Relaxed structures: GaAs0.5Sb0.5/In0.125Al0.875As on In0.14Ga0.86As(001)

Each layer is strained to the substrate's lattice, and an alloy is one quasirandom cell.

Bulk GaAs0.5Sb0.5, strained in its (001) plane (8 As, 16 Ga and 8 Sb atoms), relaxed in r2SCAN+rVV10:
32
Lattice="8.078 0 0 0 8.078 0 0 0 12.0405" pbc="T T T"
Ga 7.973 3.933 0.749
Ga 8.072 0.092 0.856
Ga 4.159 4.041 0.861
Ga 4.037 0.005 0.966
As 1.982 0.039 2.314
As 6.089 0.027 2.311
Sb 1.992 4.017 2.299
As 6.103 4.005 2.313
Ga 6.153 6.06 3.667
Ga 6.067 2.011 3.764
Ga 1.911 6.167 3.763
Ga 2.018 1.926 3.857
As 4.072 1.975 5.212
As 8.052 1.989 5.215
Sb 4.062 6.085 5.225
As 8.039 6.096 5.211
Ga 8.073 4.042 6.559
Ga 7.987 0.006 6.669
Ga 4.036 3.919 6.663
Ga 4.144 0.104 6.775
Sb 1.994 0.035 8.239
As 6.1 0.047 8.219
Sb 1.982 3.996 8.227
Sb 6.089 4.01 8.223
Ga 6.061 6.174 9.664
Ga 6.158 1.92 9.783
Ga 2.026 6.051 9.784
Ga 1.904 2.017 9.903
Sb 4.068 1.988 11.343
As 8.031 1.977 11.347
Sb 4.082 6.096 11.339
Sb 8.042 6.085 11.328

Bulk In0.125Al0.875As, strained in its (001) plane (In0.125Al0.875As), relaxed in r2SCAN+rVV10:
{"group": "C2", "cell": {"a": 11.424, "b": 11.424, "c": 11.439, "beta": 90.0}, "sites": [["Al", "4c", 0.1232, 0.3749, 0.8729], ["Al", "4c", 0.1233, 0.3752, 0.377], ["Al", "4c", 0.1247, 0.623, 0.6226], ["Al", "4c", 0.1248, 0.1269, 0.1272], ["Al", "4c", 0.1251, 0.1269, 0.6232], ["Al", "4c", 0.1254, 0.623, 0.127], ["Al", "4c", 0.1269, 0.8748, 0.377], ["As", "2a", 0, 0.2501, 0], ["As", "2a", 0, 0.7379, 0], ["As", "2b", 0, 0.2515, 0.5], ["As", "2b", 0, 0.7499, 0.5], ["As", "4c", 0.0008, 0.4992, 0.252], ["As", "4c", 0.006, 0.006, 0.2576], ["As", "4c", 0.2435, 0.2444, 0.2596], ["As", "4c", 0.244, 0.5063, 0.9923], ["As", "4c", 0.2494, 0.4993, 0.498], ["As", "4c", 0.2499, 0.2499, 0.7499], ["In", "4c", 0.1271, 0.8755, 0.8729]]}

A superlattice of the two layers (20 Al, 38 As, 24 Ga, 4 In and 10 Sb atoms), relaxed in r2SCAN:
96
Lattice="8.078 0 0 0 8.078 0 0 0 35.2351" pbc="T T T"
Ga 0.011 0.001 0.827
Ga 8.027 4.037 0.768
Ga 4.1 4.066 0.851
Ga 4.027 8.058 0.87
As 6.075 0.009 2.248
As 6.089 4.025 2.261
As 1.999 8.075 2.289
Sb 1.995 4.053 2.359
Ga 6.121 6.061 3.647
Ga 6.068 2.009 3.705
Ga 2.014 1.905 3.826
Ga 1.924 6.187 3.811
As 4.077 1.966 5.185
As 8.043 1.982 5.186
As 8.015 6.101 5.201
Sb 4.071 6.086 5.257
Ga 8.067 4.038 6.547
Ga 7.983 0.009 6.66
Ga 4.039 3.9 6.665
Ga 4.15 0.114 6.782
Sb 1.989 0.038 8.238
As 6.107 0.054 8.22
Sb 1.977 3.991 8.228
Sb 6.092 4.006 8.229
Ga 6.063 6.182 9.666
Ga 6.161 1.915 9.79
Ga 2.025 6.052 9.791
Ga 1.896 2.014 9.914
Sb 4.071 1.973 11.346
Sb 4.087 6.113 11.349
Sb 8.039 6.089 11.348
As 8.023 1.967 11.363
Ga 7.961 3.925 12.801
Ga 8.071 0.094 12.939
Ga 4.181 4.037 12.878
Ga 4.038 0.011 13.048
Sb 2.014 4 14.292
As 6.091 0.033 14.415
As 1.981 0.057 14.406
As 6.089 3.998 14.374
Ga 6.143 6.042 15.753
Ga 1.919 6.122 15.767
Ga 2.041 1.978 15.933
Ga 6.051 2.028 15.876
As 0.002 5.973 17.233
As 8.073 2.102 17.282
Sb 4.023 6.07 17.277
As 4.057 2.006 17.37
Al 4.018 3.969 18.837
Al 0.022 4.053 18.755
In 0.005 8.061 18.782
Al 4.033 0.067 18.865
As 6.079 4.131 20.165
As 1.999 4.026 20.264
As 5.98 7.992 20.293
As 2.093 0.015 20.356
Al 2.014 2.037 21.741
In 6.071 2.054 21.743
Al 2.033 6.042 21.714
Al 6.047 6.032 21.72
As 0.002 6.054 23.134
As 3.944 2.03 23.237
As 4.039 6.042 23.151
As 0.101 2.023 23.255
Al 0.016 4.063 24.603
Al 4.026 4.054 24.591
Al 0.014 8.053 24.6
Al 4.027 8.06 24.59
As 6.046 4.041 25.985
As 2.035 4.053 26.005
As 2.023 8.065 26.025
As 6.056 8.075 26.005
Al 2.037 2.035 27.414
Al 6.043 2.032 27.416
Al 2.035 6.045 27.414
Al 6.041 6.045 27.415
As 0.004 2.118 28.786
As 0.011 5.961 28.766
As 4.024 6.057 28.844
As 4.036 2.021 28.869
Al 0.019 4.053 30.286
Al 4.024 4.056 30.281
In 0.036 8.068 30.287
Al 4.013 8.061 30.272
As 2.026 4.042 31.746
As 6.058 4.139 31.654
As 5.957 7.973 31.712
As 2.131 0 31.842
Al 2.048 2.042 33.208
In 6.021 2.022 33.174
Al 2.04 6.039 33.215
Al 6.043 6.054 33.188
As 0.077 2.006 34.646
As 4.054 6.053 34.643
As 8.067 6.07 34.598
As 3.952 2.03 34.739
